Relaxed structures from a DFT study of these cases:
- a 2-atom Mo cluster on Si(100)-(2×1), with one NH2 and one H on each dimer, and every NH2 on the same side of the row
- a single Mo adatom on Si(100)-(2×1), with one NH2 and one H on each dimer, and every NH2 on the same side of the row
- a 3-atom Mo cluster on Si(100)-(2×1), with one NH2 and one H on each dimer, and every NH2 on the same side of the row

They can include metastable forms and reference structures, such as a clean host or a free molecule. Learned potentials proposed many of the starting structures, and made any amorphous part.

A slab (H28MoN4Si56), relaxed in r2SCAN+rVV10 with the first 32 atoms held:
89
Lattice="10.8715 0 0 0 10.8715 0 0 0 29.7" pbc="T T F"
H 0.806 0.806 2.006
H 6.239 0.804 2
H 1.912 1.912 2.006
H 7.35 1.914 2
H 3.524 3.524 2.006
H 8.957 3.522 2
H 4.63 4.63 2.006
H 10.068 4.632 2
H 0.804 6.239 2
H 6.242 6.242 2.006
H 7.348 7.348 2.006
H 1.914 7.35 2
H 3.522 8.957 2
H 8.959 8.959 2.006
H 4.632 10.068 2
H 10.066 10.066 2.006
Si 0 0 2.928
Si 5.436 0 2.928
Si 2.718 2.718 2.928
Si 8.154 2.718 2.928
Si 0 5.436 2.928
Si 5.436 5.436 2.928
Si 2.718 8.154 2.928
Si 8.154 8.154 2.928
Si 4.077 1.359 4.287
Si 9.513 1.359 4.287
Si 1.359 4.077 4.287
Si 6.795 4.077 4.287
Si 4.077 6.795 4.287
Si 9.513 6.795 4.287
Si 1.359 9.513 4.287
Si 6.795 9.513 4.287
Si 5.463 2.696 5.648
Si 10.852 2.728 5.646
Si 8.162 5.417 5.63
Si 2.7 5.456 5.645
Si 0.013 8.145 5.636
Si 5.427 8.171 5.644
Si 2.733 10.858 5.631
Si 8.135 0.02 5.663
Si 1.354 1.339 6.934
Si 4.087 4.081 6.921
Si 6.807 6.792 6.933
Si 9.525 9.51 6.945
Si 1.351 6.809 7.027
Si 6.792 1.363 7.103
Si 9.46 4.045 7.054
Si 4.101 9.549 7.051
Si 2.736 2.702 8.218
Si 5.434 5.445 8.25
Si 8.201 8.111 8.258
Si 0.025 10.844 8.286
Si 10.814 5.424 8.351
Si 2.733 8.22 8.39
Si 5.442 0.008 8.517
Si 8.138 2.705 8.535
Si 1.358 3.973 9.603
Si 4.181 6.82 9.685
Si 6.91 9.424 9.715
Si 9.6 1.268 9.775
Si 3.994 1.457 9.773
Si 6.688 4.165 9.777
Mo 1.41 6.729 9.809
Si 9.453 6.79 9.767
Si 1.364 9.585 9.772
Si 3.092 5.048 10.777
Si 2.201 0.545 11.001
Si 0.497 2.268 10.983
Si 4.835 3.312 10.974
Si 7.631 5.946 10.997
Si 5.962 7.697 10.994
Si 10.475 8.547 10.967
Si 8.713 10.295 10.956
N 2.084 5.941 11.961
H 2.582 0.227 12.419
H 5.124 3.018 12.412
H 7.959 5.565 12.411
H 10.699 8.319 12.436
H 1.394 5.404 12.478
N 0.171 2.841 12.606
H 2.51 6.636 12.564
N 5.68 8.244 12.63
N 8.148 10.69 12.55
H 5.056 9.033 12.749
H 10.141 3.273 12.764
H 7.571 9.99 13.003
H 8.787 0.238 13.21
H 5.487 7.547 13.337
H 0.381 2.214 13.37

A slab (H28MoN4Si56), relaxed in r2SCAN+rVV10 with the first 32 atoms held:
89
Lattice="10.8715 0 0 0 10.8715 0 0 0 29.7" pbc="T T F"
H 0.806 0.806 2.006
H 6.239 0.804 2
H 1.912 1.912 2.006
H 7.35 1.914 2
H 3.524 3.524 2.006
H 8.957 3.522 2
H 4.63 4.63 2.006
H 10.068 4.632 2
H 0.804 6.239 2
H 6.242 6.242 2.006
H 7.348 7.348 2.006
H 1.914 7.35 2
H 3.522 8.957 2
H 8.959 8.959 2.006
H 4.632 10.068 2
H 10.066 10.066 2.006
Si 0 0 2.928
Si 5.436 0 2.928
Si 2.718 2.718 2.928
Si 8.154 2.718 2.928
Si 0 5.436 2.928
Si 5.436 5.436 2.928
Si 2.718 8.154 2.928
Si 8.154 8.154 2.928
Si 4.077 1.359 4.287
Si 9.513 1.359 4.287
Si 1.359 4.077 4.287
Si 6.795 4.077 4.287
Si 4.077 6.795 4.287
Si 9.513 6.795 4.287
Si 1.359 9.513 4.287
Si 6.795 9.513 4.287
Si 5.462 2.695 5.647
Si 10.853 2.728 5.646
Si 8.162 5.419 5.632
Si 2.7 5.456 5.645
Si 0.012 8.144 5.635
Si 5.426 8.171 5.646
Si 2.736 10.858 5.63
Si 8.134 0.02 5.662
Si 1.359 1.341 6.93
Si 4.085 4.08 6.92
Si 6.809 6.796 6.937
Si 9.522 9.507 6.943
Si 1.351 6.809 7.027
Si 6.787 1.359 7.101
Si 9.463 4.047 7.053
Si 4.102 9.552 7.056
Si 2.734 2.704 8.223
Si 5.436 5.442 8.246
Si 8.193 8.123 8.269
Si 0.032 10.838 8.273
Si 10.815 5.427 8.356
Si 2.731 8.219 8.39
Si 5.445 0.005 8.527
Si 8.137 2.703 8.523
Si 1.361 3.977 9.614
Si 9.607 1.268 9.748
Si 4.187 6.819 9.678
Si 6.917 9.438 9.746
Si 3.988 1.454 9.776
Si 6.692 4.16 9.772
Mo 1.414 6.73 9.809
Si 9.451 6.794 9.767
Si 1.358 9.588 9.778
Si 3.099 5.053 10.778
Si 2.193 0.548 11.01
Si 0.486 2.271 10.979
Si 4.839 3.309 10.97
Si 7.631 5.94 10.993
Si 5.963 7.693 10.999
Si 10.476 8.541 10.979
Si 8.757 10.309 10.968
N 2.111 5.962 11.966
H 2.582 0.221 12.421
H 5.138 3.011 12.407
H 7.963 5.555 12.405
H 10.7 8.309 12.445
H 1.434 5.436 12.51
H 2.552 6.665 12.547
N 0.137 2.869 12.587
H 10.256 3.547 12.628
N 5.674 8.197 12.643
N 8.476 10.759 12.631
H 8.039 0.787 12.781
H 5.099 9.014 12.794
H 8.005 10.065 13.199
H 10.825 2.154 13.282
H 5.467 7.493 13.337

A slab (H28MoN4Si56), relaxed in PBEsol with the first 32 atoms held:
89
Lattice="10.8715 0 0 0 10.8715 0 0 0 29.7" pbc="T T F"
H 0.806 0.806 2.006
H 6.239 0.804 2
H 1.912 1.912 2.006
H 7.35 1.914 2
H 3.524 3.524 2.006
H 8.957 3.522 2
H 4.63 4.63 2.006
H 10.068 4.632 2
H 0.804 6.239 2
H 6.242 6.242 2.006
H 7.348 7.348 2.006
H 1.914 7.35 2
H 3.522 8.957 2
H 8.959 8.959 2.006
H 4.632 10.068 2
H 10.066 10.066 2.006
Si 0 0 2.928
Si 5.436 0 2.928
Si 2.718 2.718 2.928
Si 8.154 2.718 2.928
Si 0 5.436 2.928
Si 5.436 5.436 2.928
Si 2.718 8.154 2.928
Si 8.154 8.154 2.928
Si 4.077 1.359 4.287
Si 9.513 1.359 4.287
Si 1.359 4.077 4.287
Si 6.795 4.077 4.287
Si 4.077 6.795 4.287
Si 9.513 6.795 4.287
Si 1.359 9.513 4.287
Si 6.795 9.513 4.287
Si 5.465 2.696 5.646
Si 10.852 2.726 5.643
Si 8.158 5.417 5.625
Si 2.699 5.458 5.642
Si 0.015 8.146 5.631
Si 5.43 8.169 5.638
Si 2.73 10.861 5.627
Si 8.135 0.02 5.662
Si 1.349 1.337 6.931
Si 4.09 4.087 6.913
Si 6.806 6.791 6.928
Si 9.529 9.512 6.94
Si 9.447 4.034 7.041
Si 1.353 6.812 7.022
Si 4.107 9.554 7.035
Si 6.792 1.362 7.098
Si 2.738 2.704 8.201
Si 5.423 5.458 8.249
Si 8.217 8.096 8.245
Si 10.805 5.422 8.307
Si 0.029 10.838 8.291
Si 2.739 8.227 8.366
Si 5.444 0.006 8.507
Si 8.137 2.698 8.533
Si 1.344 3.983 9.562
Si 4.17 6.844 9.684
Si 9.472 6.772 9.749
Si 6.922 9.418 9.686
Si 9.601 1.263 9.78
Si 3.989 1.455 9.755
Si 6.685 4.17 9.76
Mo 1.402 6.731 9.788
Si 1.383 9.57 9.757
Si 3.086 5.046 10.733
Si 4.82 3.322 10.94
Si 10.501 8.521 10.947
Si 8.736 10.257 10.934
Si 2.195 0.551 10.981
Si 0.504 2.279 10.963
Si 7.636 5.945 10.976
Si 5.983 7.7 10.979
N 2.028 5.952 11.886
H 2.583 0.249 12.413
H 5.084 3.051 12.4
H 1.325 5.391 12.384
H 7.955 5.559 12.403
H 10.706 8.313 12.434
H 2.433 6.655 12.51
N 8.15 10.577 12.541
N 0.195 2.877 12.589
N 5.743 8.267 12.625
H 5.101 9.053 12.745
H 10.135 3.259 12.762
H 7.536 9.852 12.931
H 8.789 0.074 13.245
H 5.566 7.564 13.344
H 0.46 2.264 13.361

A slab (H28MoN4Si56), relaxed in rev-vdW-DF2 with the first 32 atoms held:
89
Lattice="10.8715 0 0 0 10.8715 0 0 0 29.7" pbc="T T F"
H 0.806 0.806 2.006
H 6.239 0.804 2
H 1.912 1.912 2.006
H 7.35 1.914 2
H 3.524 3.524 2.006
H 8.957 3.522 2
H 4.63 4.63 2.006
H 10.068 4.632 2
H 0.804 6.239 2
H 6.242 6.242 2.006
H 7.348 7.348 2.006
H 1.914 7.35 2
H 3.522 8.957 2
H 8.959 8.959 2.006
H 4.632 10.068 2
H 10.066 10.066 2.006
Si 0 0 2.928
Si 5.436 0 2.928
Si 2.718 2.718 2.928
Si 8.154 2.718 2.928
Si 0 5.436 2.928
Si 5.436 5.436 2.928
Si 2.718 8.154 2.928
Si 8.154 8.154 2.928
Si 4.077 1.359 4.287
Si 9.513 1.359 4.287
Si 1.359 4.077 4.287
Si 6.795 4.077 4.287
Si 4.077 6.795 4.287
Si 9.513 6.795 4.287
Si 1.359 9.513 4.287
Si 6.795 9.513 4.287
Si 8.159 5.419 5.64
Si 0.011 8.148 5.646
Si 2.731 10.861 5.641
Si 8.135 0.019 5.674
Si 5.463 2.696 5.66
Si 10.854 2.726 5.655
Si 2.701 5.455 5.657
Si 5.429 8.169 5.652
Si 4.087 4.082 6.943
Si 1.353 1.339 6.955
Si 1.348 6.81 7.044
Si 6.807 6.793 6.954
Si 9.525 9.511 6.967
Si 6.791 1.362 7.122
Si 9.457 4.04 7.065
Si 4.105 9.551 7.062
Si 2.736 2.701 8.248
Si 5.433 5.447 8.282
Si 8.203 8.108 8.289
Si 0.028 10.842 8.319
Si 10.808 5.419 8.368
Si 2.737 8.224 8.409
Si 5.442 0.005 8.545
Si 8.139 2.704 8.561
Si 1.353 3.977 9.636
Si 4.18 6.83 9.722
Si 9.601 1.27 9.813
Si 3.993 1.452 9.811
Si 6.693 4.167 9.814
Mo 1.403 6.74 9.846
Si 9.458 6.781 9.799
Si 6.91 9.423 9.753
Si 1.374 9.581 9.807
Si 3.096 5.048 10.816
Si 0.497 2.272 11.032
Si 4.842 3.304 11.02
Si 5.964 7.697 11.045
Si 10.488 8.535 11.015
Si 8.72 10.29 10.998
Si 2.204 0.54 11.055
Si 7.639 5.942 11.05
N 2.067 5.965 11.988
H 2.598 0.216 12.479
H 5.132 3.01 12.469
H 1.371 5.423 12.513
H 7.977 5.547 12.469
H 10.708 8.313 12.497
H 2.495 6.667 12.596
N 8.145 10.696 12.598
N 0.167 2.866 12.661
N 5.677 8.26 12.689
H 10.127 3.301 12.814
H 5.047 9.056 12.801
H 7.562 9.992 13.058
H 8.785 0.257 13.263
H 0.381 2.242 13.438
H 5.479 7.562 13.407

A slab (H28Mo2N4Si56), relaxed in r2SCAN+rVV10 with the first 32 atoms held:
90
Lattice="10.8715 0 0 0 10.8715 0 0 0 29.7" pbc="T T F"
H 0.806 0.806 2.006
H 6.239 0.804 2
H 1.912 1.912 2.006
H 7.35 1.914 2
H 3.524 3.524 2.006
H 8.957 3.522 2
H 4.63 4.63 2.006
H 10.068 4.632 2
H 0.804 6.239 2
H 6.242 6.242 2.006
H 7.348 7.348 2.006
H 1.914 7.35 2
H 3.522 8.957 2
H 8.959 8.959 2.006
H 4.632 10.068 2
H 10.066 10.066 2.006
Si 0 0 2.928
Si 5.436 0 2.928
Si 2.718 2.718 2.928
Si 8.154 2.718 2.928
Si 0 5.436 2.928
Si 5.436 5.436 2.928
Si 2.718 8.154 2.928
Si 8.154 8.154 2.928
Si 4.077 1.359 4.287
Si 9.513 1.359 4.287
Si 1.359 4.077 4.287
Si 6.795 4.077 4.287
Si 4.077 6.795 4.287
Si 9.513 6.795 4.287
Si 1.359 9.513 4.287
Si 6.795 9.513 4.287
Si 8.134 0.015 5.633
Si 5.453 2.705 5.626
Si 10.855 2.743 5.648
Si 8.174 5.411 5.648
Si 0.032 8.129 5.641
Si 2.739 10.842 5.646
Si 2.691 5.462 5.653
Si 5.413 8.178 5.654
Si 1.362 1.352 6.924
Si 4.077 4.073 6.921
Si 6.783 6.777 6.932
Si 9.515 9.502 6.911
Si 6.784 1.361 7.031
Si 9.532 4.097 7.092
Si 1.362 6.81 7.102
Si 4.061 9.507 7.1
Si 2.758 2.685 8.23
Si 8.191 8.105 8.222
Si 10.865 10.86 8.235
Si 5.372 5.472 8.266
Si 8.124 2.749 8.398
Si 5.431 0.025 8.455
Si 0.009 5.456 8.515
Si 2.708 8.156 8.537
Si 6.891 9.441 9.618
Si 9.63 1.354 9.698
Si 1.525 4.033 9.678
Si 6.798 4.382 9.709
Si 4.046 1.457 9.773
Si 4.146 6.735 9.817
Si 9.449 6.893 9.804
Si 1.268 9.616 9.765
Mo 7.359 2.308 10.798
Si 0.566 2.258 10.861
Si 8.611 10.448 10.865
Si 2.252 0.518 10.957
Si 3.308 4.849 11.022
Si 5.963 7.747 10.976
Si 10.349 8.713 10.998
Si 7.689 6.095 11.175
Si 4.933 3.038 11.324
Mo 8.746 3.864 11.554
N 7.679 0.378 12.185
N 10.72 3.018 12.349
H 2.594 0.135 12.366
H 10.713 8.361 12.41
H 6.913 10.677 12.539
H 4.299 2.606 12.64
N 2.636 5.152 12.626
N 5.606 8.427 12.558
H 4.731 8.934 12.627
H 0.483 3.727 12.724
H 2.202 6.056 12.772
H 8.188 0.75 12.98
H 10.499 2.386 13.112
H 8.217 3.521 13.138
H 5.674 7.789 13.341
H 3.255 4.954 13.401

A slab (H28Mo2N4Si56), relaxed in r2SCAN+rVV10 with the first 32 atoms held:
90
Lattice="10.8715 0 0 0 10.8715 0 0 0 29.7" pbc="T T F"
H 0.806 0.806 2.006
H 6.239 0.804 2
H 1.912 1.912 2.006
H 7.35 1.914 2
H 3.524 3.524 2.006
H 8.957 3.522 2
H 4.63 4.63 2.006
H 10.068 4.632 2
H 0.804 6.239 2
H 6.242 6.242 2.006
H 7.348 7.348 2.006
H 1.914 7.35 2
H 3.522 8.957 2
H 8.959 8.959 2.006
H 4.632 10.068 2
H 10.066 10.066 2.006
Si 0 0 2.928
Si 5.436 0 2.928
Si 2.718 2.718 2.928
Si 8.154 2.718 2.928
Si 0 5.436 2.928
Si 5.436 5.436 2.928
Si 2.718 8.154 2.928
Si 8.154 8.154 2.928
Si 4.077 1.359 4.287
Si 9.513 1.359 4.287
Si 1.359 4.077 4.287
Si 6.795 4.077 4.287
Si 4.077 6.795 4.287
Si 9.513 6.795 4.287
Si 1.359 9.513 4.287
Si 6.795 9.513 4.287
Si 8.13 0.021 5.641
Si 5.451 2.703 5.64
Si 10.851 2.742 5.641
Si 8.169 5.421 5.64
Si 0.027 8.131 5.64
Si 2.741 10.845 5.64
Si 2.698 5.459 5.654
Si 5.413 8.174 5.654
Si 1.363 1.355 6.911
Si 4.092 4.086 6.938
Si 6.786 6.78 6.938
Si 9.517 9.51 6.911
Si 6.776 1.351 7.064
Si 9.521 4.096 7.064
Si 1.365 6.809 7.089
Si 4.063 9.508 7.089
Si 2.741 2.699 8.22
Si 8.173 8.131 8.22
Si 0.014 10.858 8.22
Si 5.455 5.417 8.298
Si 8.126 2.746 8.42
Si 5.413 0.008 8.479
Si 10.864 5.459 8.479
Si 2.732 8.14 8.512
Si 9.549 1.323 9.662
Si 1.461 4.017 9.669
Si 6.855 9.411 9.669
Si 1.28 9.592 9.732
Si 4.017 1.466 9.757
Si 6.745 4.128 9.802
Si 4.167 6.705 9.79
Si 9.406 6.855 9.757
Si 0.48 2.241 10.844
Si 8.631 10.392 10.844
Si 2.198 0.527 10.932
Si 10.346 8.674 10.932
Si 3.215 4.891 11.002
Si 5.981 7.657 11.002
Si 4.892 3.187 11.124
Si 7.685 5.98 11.124
Mo 7.103 2.221 11.706
Mo 8.651 3.77 11.708
H 2.515 0.189 12.359
N 7.947 0.21 12.378
N 10.663 2.925 12.379
H 10.684 8.357 12.359
N 2.569 5.191 12.608
N 5.681 8.303 12.608
H 2.022 6.037 12.718
H 4.834 8.85 12.717
H 0.396 3.649 12.769
H 7.223 10.477 12.769
H 8.615 0.377 13.125
H 10.496 2.258 13.125
H 6.646 2.345 13.338
H 8.525 4.224 13.341
H 3.233 5.129 13.369
H 5.741 7.639 13.369

A slab (H28Mo2N4Si56), relaxed in PBEsol with the first 32 atoms held:
90
Lattice="10.8715 0 0 0 10.8715 0 0 0 29.7" pbc="T T F"
H 0.806 0.806 2.006
H 6.239 0.804 2
H 1.912 1.912 2.006
H 7.35 1.914 2
H 3.524 3.524 2.006
H 8.957 3.522 2
H 4.63 4.63 2.006
H 10.068 4.632 2
H 0.804 6.239 2
H 6.242 6.242 2.006
H 7.348 7.348 2.006
H 1.914 7.35 2
H 3.522 8.957 2
H 8.959 8.959 2.006
H 4.632 10.068 2
H 10.066 10.066 2.006
Si 0 0 2.928
Si 5.436 0 2.928
Si 2.718 2.718 2.928
Si 8.154 2.718 2.928
Si 0 5.436 2.928
Si 5.436 5.436 2.928
Si 2.718 8.154 2.928
Si 8.154 8.154 2.928
Si 4.077 1.359 4.287
Si 9.513 1.359 4.287
Si 1.359 4.077 4.287
Si 6.795 4.077 4.287
Si 4.077 6.795 4.287
Si 9.513 6.795 4.287
Si 1.359 9.513 4.287
Si 6.795 9.513 4.287
Si 8.13 0.016 5.633
Si 5.448 2.704 5.632
Si 10.857 2.741 5.633
Si 8.166 5.424 5.633
Si 0.026 8.136 5.639
Si 2.735 10.846 5.639
Si 2.695 5.463 5.655
Si 5.408 8.177 5.655
Si 1.355 1.351 6.914
Si 4.091 4.085 6.935
Si 6.784 6.78 6.937
Si 9.519 9.516 6.914
Si 6.765 1.335 7.038
Si 9.537 4.108 7.036
Si 1.366 6.821 7.086
Si 4.052 9.507 7.086
Si 10.87 -0.001 8.232
Si 2.749 2.691 8.207
Si 8.178 8.123 8.209
Si 8.133 2.739 8.339
Si 5.429 5.437 8.3
Si 5.405 0.006 8.467
Si 10.865 5.468 8.463
Si 2.721 8.151 8.517
Si 1.466 4.021 9.631
Si 6.852 9.404 9.637
Si 9.509 1.362 9.659
Si 6.764 4.114 9.702
Si 9.415 6.86 9.75
Si 1.269 9.604 9.725
Si 4.014 1.458 9.751
Si 4.155 6.716 9.808
Si 0.462 2.269 10.809
Si 8.604 10.409 10.812
Si 2.167 0.552 10.913
Si 10.322 8.704 10.915
Si 3.209 4.877 10.978
Si 5.993 7.655 10.981
Si 4.89 3.188 11.093
Si 7.688 5.98 11.093
Mo 7.109 2.22 11.485
Mo 8.652 3.757 11.491
N 7.838 0.25 12.31
N 10.626 3.029 12.311
H 2.476 0.226 12.356
H 10.649 8.39 12.357
N 2.545 5.151 12.594
N 5.707 8.318 12.596
H 0.379 3.774 12.666
H 2.063 6.045 12.724
H 4.807 8.791 12.714
H 7.09 10.504 12.666
H 8.471 0.433 13.095
H 6.579 2.402 13.09
H 10.447 2.392 13.093
H 8.458 4.274 13.098
H 3.205 5.018 13.364
H 5.829 7.653 13.363

A slab (H28Mo2N4Si56), relaxed in rev-vdW-DF2 with the first 32 atoms held:
90
Lattice="10.8715 0 0 0 10.8715 0 0 0 29.7" pbc="T T F"
H 0.806 0.806 2.006
H 6.239 0.804 2
H 1.912 1.912 2.006
H 7.35 1.914 2
H 3.524 3.524 2.006
H 8.957 3.522 2
H 4.63 4.63 2.006
H 10.068 4.632 2
H 0.804 6.239 2
H 6.242 6.242 2.006
H 7.348 7.348 2.006
H 1.914 7.35 2
H 3.522 8.957 2
H 8.959 8.959 2.006
H 4.632 10.068 2
H 10.066 10.066 2.006
Si 0 0 2.928
Si 5.436 0 2.928
Si 2.718 2.718 2.928
Si 8.154 2.718 2.928
Si 0 5.436 2.928
Si 5.436 5.436 2.928
Si 2.718 8.154 2.928
Si 8.154 8.154 2.928
Si 4.077 1.359 4.287
Si 9.513 1.359 4.287
Si 1.359 4.077 4.287
Si 6.795 4.077 4.287
Si 4.077 6.795 4.287
Si 9.513 6.795 4.287
Si 1.359 9.513 4.287
Si 6.795 9.513 4.287
Si 5.45 2.704 5.649
Si 8.168 5.421 5.649
Si 0.025 8.133 5.649
Si 2.739 10.847 5.649
Si 8.131 0.02 5.652
Si 10.852 2.741 5.651
Si 2.697 5.46 5.666
Si 5.412 8.175 5.666
Si 1.362 1.353 6.934
Si 9.518 9.51 6.934
Si 4.092 4.086 6.96
Si 6.786 6.78 6.96
Si 6.774 1.351 7.079
Si 9.522 4.098 7.079
Si 1.361 6.811 7.106
Si 4.061 9.511 7.106
Si 2.744 2.699 8.25
Si 5.448 5.424 8.334
Si 8.173 8.129 8.25
Si 0.015 10.857 8.252
Si 8.126 2.747 8.438
Si 5.41 0.015 8.504
Si 10.858 5.462 8.504
Si 2.73 8.143 8.532
Si 9.54 1.333 9.695
Si 1.455 4.019 9.697
Si 6.853 9.417 9.698
Si 4.023 1.472 9.801
Si 6.745 4.127 9.834
Si 4.157 6.715 9.83
Si 9.4 6.849 9.801
Si 1.283 9.589 9.764
Si 0.475 2.243 10.881
Si 8.63 10.397 10.881
Si 2.2 0.523 10.976
Si 3.197 4.905 11.041
Si 5.967 7.676 11.042
Si 10.349 8.671 10.975
Si 4.869 3.192 11.206
Si 7.68 6.003 11.206
Mo 7.102 2.233 11.708
Mo 8.639 3.771 11.71
H 2.517 0.181 12.412
N 7.918 0.23 12.419
N 10.643 2.956 12.419
H 10.691 8.355 12.412
N 2.521 5.214 12.652
N 5.657 8.353 12.651
H 4.79 8.889 12.745
H 0.386 3.693 12.797
H 1.991 6.084 12.75
H 7.182 10.486 12.8
H 8.585 0.389 13.181
H 10.485 2.291 13.182
H 6.611 2.371 13.342
H 8.498 4.261 13.344
H 3.18 5.143 13.429
H 5.719 7.693 13.428

A slab (H28Mo3N4Si56), relaxed in r2SCAN+rVV10 with the first 32 atoms held:
91
Lattice="10.8715 0 0 0 10.8715 0 0 0 29.7" pbc="T T F"
H 0.806 0.806 2.006
H 6.239 0.804 2
H 1.912 1.912 2.006
H 7.35 1.914 2
H 3.524 3.524 2.006
H 8.957 3.522 2
H 4.63 4.63 2.006
H 10.068 4.632 2
H 0.804 6.239 2
H 6.242 6.242 2.006
H 7.348 7.348 2.006
H 1.914 7.35 2
H 3.522 8.957 2
H 8.959 8.959 2.006
H 4.632 10.068 2
H 10.066 10.066 2.006
Si 0 0 2.928
Si 5.436 0 2.928
Si 2.718 2.718 2.928
Si 8.154 2.718 2.928
Si 0 5.436 2.928
Si 5.436 5.436 2.928
Si 2.718 8.154 2.928
Si 8.154 8.154 2.928
Si 4.077 1.359 4.287
Si 9.513 1.359 4.287
Si 1.359 4.077 4.287
Si 6.795 4.077 4.287
Si 4.077 6.795 4.287
Si 9.513 6.795 4.287
Si 1.359 9.513 4.287
Si 6.795 9.513 4.287
Si 8.167 0.004 5.629
Si 5.432 2.737 5.628
Si 10.835 2.741 5.636
Si 8.179 5.402 5.648
Si 2.704 5.454 5.646
Si 0.017 8.136 5.653
Si 5.425 8.157 5.651
Si 2.725 10.855 5.656
Si 1.303 1.343 6.917
Si 6.771 6.741 6.931
Si 6.877 1.449 6.962
Si 4.037 4.064 6.96
Si 9.493 9.48 6.961
Si 9.525 4.077 7.095
Si 1.355 6.78 7.075
Si 4.093 9.514 7.068
Si 2.618 2.712 8.241
Si 5.545 0.121 8.261
Si 5.416 5.407 8.289
Si 8.142 8.065 8.25
Si 10.856 10.856 8.279
Si 8.156 2.731 8.502
Si 0.032 5.402 8.505
Si 2.724 8.135 8.479
Si 4.041 1.463 9.532
Si 6.892 9.512 9.565
Si 9.455 6.816 9.715
Si 1.346 9.599 9.747
Si 9.561 1.28 9.769
Si 1.424 3.973 9.797
Si 6.678 4.096 9.78
Si 4.121 6.71 9.785
Mo 4.377 9.816 10.091
Si 7.631 5.945 10.907
Si 10.395 8.619 10.887
Si 8.668 10.321 10.943
Si 0.486 2.154 11.008
Si 3.262 4.86 11.016
Si 4.96 3.099 11.054
Si 5.896 7.649 11.053
Si 2.19 0.43 11.184
H 6.435 0.787 11.536
Mo 4.428 0.774 11.967
Mo 6.1 9.969 12.027
H 7.974 5.651 12.343
H 10.703 8.26 12.315
N 10.858 2.449 12.658
N 2.96 5.367 12.663
N 8.291 10.358 12.707
H 10.264 3.252 12.825
H 2.208 6.029 12.807
N 5.774 7.862 12.861
H 8.319 0.403 13.14
H 4.862 7.757 13.289
H 8.841 9.716 13.268
H 0.707 2.405 13.366
H 2.902 4.635 13.358
H 6.457 7.341 13.4
H 5.175 10.751 13.45

A slab (H28Mo3N4Si56), relaxed in PBEsol with the first 32 atoms held:
91
Lattice="10.8715 0 0 0 10.8715 0 0 0 29.7" pbc="T T F"
H 0.806 0.806 2.006
H 6.239 0.804 2
H 1.912 1.912 2.006
H 7.35 1.914 2
H 3.524 3.524 2.006
H 8.957 3.522 2
H 4.63 4.63 2.006
H 10.068 4.632 2
H 0.804 6.239 2
H 6.242 6.242 2.006
H 7.348 7.348 2.006
H 1.914 7.35 2
H 3.522 8.957 2
H 8.959 8.959 2.006
H 4.632 10.068 2
H 10.066 10.066 2.006
Si 0 0 2.928
Si 5.436 0 2.928
Si 2.718 2.718 2.928
Si 8.154 2.718 2.928
Si 0 5.436 2.928
Si 5.436 5.436 2.928
Si 2.718 8.154 2.928
Si 8.154 8.154 2.928
Si 4.077 1.359 4.287
Si 9.513 1.359 4.287
Si 1.359 4.077 4.287
Si 6.795 4.077 4.287
Si 4.077 6.795 4.287
Si 9.513 6.795 4.287
Si 1.359 9.513 4.287
Si 6.795 9.513 4.287
Si 8.168 0.003 5.625
Si 5.427 2.743 5.623
Si 10.835 2.741 5.632
Si 8.181 5.4 5.645
Si 2.703 5.453 5.642
Si 0.018 8.135 5.649
Si 5.423 8.157 5.646
Si 2.725 10.853 5.654
Si 1.297 1.337 6.912
Si 6.886 1.464 6.943
Si 6.767 6.738 6.922
Si 4.032 4.063 6.959
Si 9.493 9.478 6.952
Si 9.53 4.076 7.088
Si 1.35 6.772 7.066
Si 4.083 9.502 7.061
Si 5.544 0.117 8.21
Si 2.611 2.71 8.235
Si 8.146 8.062 8.232
Si 5.409 5.41 8.282
Si 10.855 10.846 8.274
Si 8.162 2.732 8.492
Si 0.037 5.391 8.501
Si 2.719 8.123 8.462
Si 4.04 1.435 9.497
Si 6.869 9.513 9.517
Si 9.457 6.814 9.695
Si 1.354 9.588 9.73
Si 9.554 1.269 9.758
Si 1.425 3.961 9.805
Si 6.682 4.099 9.757
Si 4.107 6.706 9.776
Mo 4.372 9.795 10.046
Si 7.609 5.973 10.865
Si 10.379 8.628 10.857
Si 8.643 10.318 10.93
Si 0.509 2.109 10.984
Si 4.98 3.071 11.019
Si 3.285 4.83 10.999
Si 5.88 7.668 11.009
Si 2.239 0.412 11.131
H 6.461 0.808 11.538
Mo 4.469 0.771 11.92
Mo 6.147 9.963 11.985
H 7.933 5.699 12.323
H 10.675 8.272 12.302
N 0.044 2.335 12.659
N 3.015 5.317 12.664
N 8.293 10.324 12.708
H 2.235 5.954 12.834
N 5.813 7.895 12.827
H 10.287 3.108 12.882
H 8.351 0.366 13.166
H 8.843 9.646 13.245
H 0.796 2.285 13.348
H 6.522 7.356 13.334
H 4.906 7.782 13.286
H 2.997 4.562 13.35
H 5.105 10.639 13.377
